Relaxed structures: Bi(0001) on TaN-ended Ta2N(10−11) (ε-Fe2N structure)

The metal film is strained to fit the substrate, and the learned potential PET-MAD placed it. DFT then relaxed the substrate's upper half and the film's two nearest planes, with the rest of the film rigid.

The strained film alone (48 Bi atoms), relaxed in r2SCAN+rVV10:
48
Lattice="-5.2859 4.9132 0 -13.0089 -14.7395 0 0 0 32.4216" pbc="T T F"
Bi -12.575 -12.293 16.848
Bi -13.719 -8.085 16.83
Bi -10.06 -3.884 16.836
Bi -10.099 -7.548 16.903
Bi -5.852 -4.56 16.856
Bi -2.703 -1.029 16.897
Bi -6.924 -0.336 16.857
Bi -3.794 3.185 16.892
Bi -12.134 -5.778 18.286
Bi -11.814 -9.775 18.457
Bi -8.223 -5.563 18.5
Bi -5.099 -2.057 18.505
Bi -9.289 -1.353 18.49
Bi -1.953 1.473 18.533
Bi -6.162 2.152 18.53
Bi -16.074 -9.078 18.555
Bi -13.986 -10.806 21.03
Bi -10.734 -7.121 21.03
Bi -15.003 -6.506 21.03
Bi -7.482 -3.436 21.03
Bi -11.751 -2.822 21.03
Bi -4.23 0.249 21.03
Bi -8.499 0.863 21.03
Bi -5.247 4.548 21.03
Bi -12.225 -12.443 22.643
Bi -8.972 -8.758 22.643
Bi -13.241 -8.144 22.643
Bi -5.72 -5.074 22.643
Bi -9.989 -4.459 22.643
Bi -2.468 -1.389 22.643
Bi -6.737 -0.774 22.643
Bi -3.485 2.91 22.643
Bi -11.479 -9.782 25.041
Bi -15.748 -9.168 25.041
Bi -8.227 -6.097 25.041
Bi -12.496 -5.483 25.041
Bi -4.975 -2.412 25.041
Bi -9.244 -1.798 25.041
Bi -1.723 1.273 25.041
Bi -5.992 1.887 25.041
Bi -13.986 -10.806 26.654
Bi -10.734 -7.121 26.654
Bi -15.003 -6.506 26.654
Bi -7.482 -3.436 26.654
Bi -11.751 -2.822 26.654
Bi -4.23 0.249 26.654
Bi -8.499 0.863 26.654
Bi -5.247 4.548 26.654

The substrate's slab alone (36 N and 72 Ta atoms), relaxed in r2SCAN+rVV10:
108
Lattice="-5.2859 4.9132 0 -13.0089 -14.7395 0 0 0 32.4216" pbc="T T F"
Ta -13.218 -13.109 5.5
Ta -11.287 -8.196 5.5
Ta -9.356 -3.283 5.5
Ta -7.426 1.63 5.5
Ta -13.908 -7.703 5.998
Ta -11.977 -2.789 5.998
Ta -4.76 -2.789 5.998
Ta -2.83 2.124 5.998
Ta -10.931 -10.792 6.497
Ta -9 -5.879 6.497
Ta -7.069 -0.966 6.497
Ta -5.138 3.947 6.497
N -16.089 -10.675 6.634
N -14.158 -5.761 6.634
N -6.941 -5.761 6.634
N -5.01 -0.848 6.634
Ta -13.994 -10.612 6.986
Ta -12.063 -5.699 6.986
Ta -10.133 -0.786 6.986
Ta -2.916 -0.786 6.986
N -12.498 -12.081 7.172
N -10.567 -7.167 7.172
N -8.636 -2.254 7.172
N -6.705 2.659 7.172
Ta -16.331 -8.73 7.468
Ta -9.115 -8.73 7.468
Ta -7.184 -3.817 7.468
Ta -5.253 1.096 7.468
N -14.188 -8.614 7.834
N -12.257 -3.701 7.834
N -5.041 -3.701 7.834
N -3.11 1.212 7.834
Ta -13.971 -13.416 8.128
Ta -12.04 -8.503 8.128
Ta -10.109 -3.59 8.128
Ta -8.179 1.324 8.128
Ta -16.311 -11.567 8.697
Ta -14.381 -6.654 8.697
Ta -7.164 -6.654 8.697
Ta -5.233 -1.741 8.697
Ta -12.046 -11.347 9.16
Ta -10.115 -6.433 9.16
Ta -8.184 -1.52 9.16
Ta -6.253 3.393 9.16
Ta -14.387 -9.472 9.782
Ta -12.456 -4.559 9.782
Ta -5.24 -4.559 9.782
Ta -3.309 0.354 9.782
N -12.249 -9.366 10.05
N -10.319 -4.453 10.05
N -8.388 0.46 10.05
N -1.171 0.46 10.05
Ta -17.314 -9.257 10.294
Ta -10.097 -9.257 10.294
Ta -8.167 -4.344 10.294
Ta -6.236 0.569 10.294
N -15.844 -10.788 10.627
N -13.914 -5.875 10.627
N -6.697 -5.875 10.627
N -4.766 -0.962 10.627
Ta -14.394 -12.321 10.945
Ta -12.463 -7.408 10.945
Ta -10.533 -2.495 10.945
Ta -3.316 -2.495 10.945
N -12.265 -12.243 11.16
N -10.334 -7.33 11.16
N -8.403 -2.417 11.16
N -6.473 2.496 11.16
Ta -15.417 -7.184 11.401
Ta -8.2 -7.184 11.401
Ta -6.269 -2.271 11.401
Ta -4.338 2.643 11.401
Ta -12.412 -10.283 11.96
Ta -10.482 -5.37 11.96
Ta -8.551 -0.457 11.96
Ta -1.334 -0.457 11.96
Ta -15.525 -9.997 12.6
Ta -13.594 -5.084 12.6
Ta -6.378 -5.084 12.6
Ta -4.447 -0.171 12.6
Ta -12.473 -13.091 13.153
Ta -10.542 -8.178 13.153
Ta -8.611 -3.265 13.153
Ta -6.68 1.649 13.153
N -15.625 -8.065 13.431
N -8.408 -8.065 13.431
N -6.478 -3.152 13.431
N -4.547 1.761 13.431
Ta -13.49 -8.063 13.544
Ta -11.559 -3.15 13.544
Ta -4.342 -3.15 13.544
Ta -2.412 1.763 13.544
N -11.937 -9.533 14.004
N -10.006 -4.619 14.004
N -8.075 0.294 14.004
N -0.859 0.294 14.004
Ta -10.444 -11.054 14.088
Ta -8.513 -6.141 14.088
Ta -6.582 -1.227 14.088
Ta -4.652 3.686 14.088
Ta -13.566 -10.84 14.406
Ta -11.636 -5.927 14.406
Ta -9.705 -1.014 14.406
Ta -2.488 -1.014 14.406
N -15.609 -11.157 14.549
N -13.679 -6.244 14.549
N -6.462 -6.244 14.549
N -4.531 -1.331 14.549

The strained film alone (48 Bi atoms), relaxed in r2SCAN+rVV10:
48
Lattice="-5.2859 4.9132 0 -13.0089 -14.7395 0 0 0 32.4216" pbc="T T F"
Bi -13.567 -12.284 16.532
Bi -10.315 -8.599 16.532
Bi -14.584 -7.985 16.532
Bi -7.062 -4.914 16.532
Bi -11.331 -4.3 16.532
Bi -3.81 -1.229 16.532
Bi -8.079 -0.615 16.532
Bi -4.827 3.07 16.532
Bi -12.719 -9.719 18.127
Bi -16.988 -9.105 18.127
Bi -9.467 -6.034 18.127
Bi -13.736 -5.42 18.127
Bi -6.215 -2.349 18.127
Bi -10.484 -1.735 18.127
Bi -2.962 1.336 18.127
Bi -7.231 1.95 18.127
Bi -10.769 -11.726 20.668
Bi -15.038 -11.112 20.668
Bi -7.517 -8.041 20.668
Bi -11.786 -7.427 20.668
Bi -4.264 -4.356 20.668
Bi -8.533 -3.742 20.668
Bi -1.012 -0.671 20.668
Bi -5.281 -0.057 20.668
Bi -13.276 -12.749 22.281
Bi -10.024 -9.064 22.281
Bi -14.293 -8.45 22.281
Bi -6.771 -5.38 22.281
Bi -11.04 -4.765 22.281
Bi -3.519 -1.695 22.281
Bi -7.788 -1.081 22.281
Bi -4.536 2.604 22.281
Bi -12.531 -10.088 24.679
Bi -16.8 -9.474 24.679
Bi -9.278 -6.403 24.679
Bi -13.548 -5.789 24.679
Bi -6.026 -2.718 24.679
Bi -10.295 -2.104 24.679
Bi -2.774 0.967 24.679
Bi -7.043 1.581 24.679
Bi -10.769 -11.726 26.292
Bi -15.038 -11.112 26.292
Bi -7.517 -8.041 26.292
Bi -11.786 -7.427 26.292
Bi -4.264 -4.356 26.292
Bi -8.533 -3.742 26.292
Bi -1.012 -0.671 26.292
Bi -5.281 -0.057 26.292
